Relaxed surfaces of MgNi5B2 (Immm)

Miller indices refer to the conventional cell with roughly a = 3.3 Å, b = 6.0 Å, c = 8.2 Å. A slab's termination, or an adsorbate's site, needn't be the most stable one. Unless it was free, the lattice is the bulk crystal's, which may come from another functional.

A (001) slab (6 B, 3 Mg and 15 Ni atoms), relaxed in r2SCAN with the first 8 atoms held:
24
Lattice="3.277 0 0 0 5.7546 0 0 0 26.158" pbc="T T F"
Ni 1.639 1.691 11.555
Ni 1.639 4.064 11.555
B 0 2.877 12.191
B 1.639 0 12.621
Ni 0 1.186 13.257
Ni 0 4.568 13.257
Ni 1.639 0 14.603
Mg 1.639 2.877 14.603
Ni 0 1.179 7.2
Ni 0 4.576 7.2
B 1.639 0 7.615
B 0 2.877 8.261
Ni 1.639 1.682 8.838
Ni 1.639 4.072 8.838
Mg 0 0 10.213
Ni 0 2.877 10.212
Ni 0 1.193 15.951
Ni 0 4.562 15.951
B 1.639 0 16.601
B 0 2.877 17.082
Ni 1.639 1.705 17.662
Ni 1.639 4.05 17.662
Mg 0 0 18.739
Ni 0 2.877 18.994
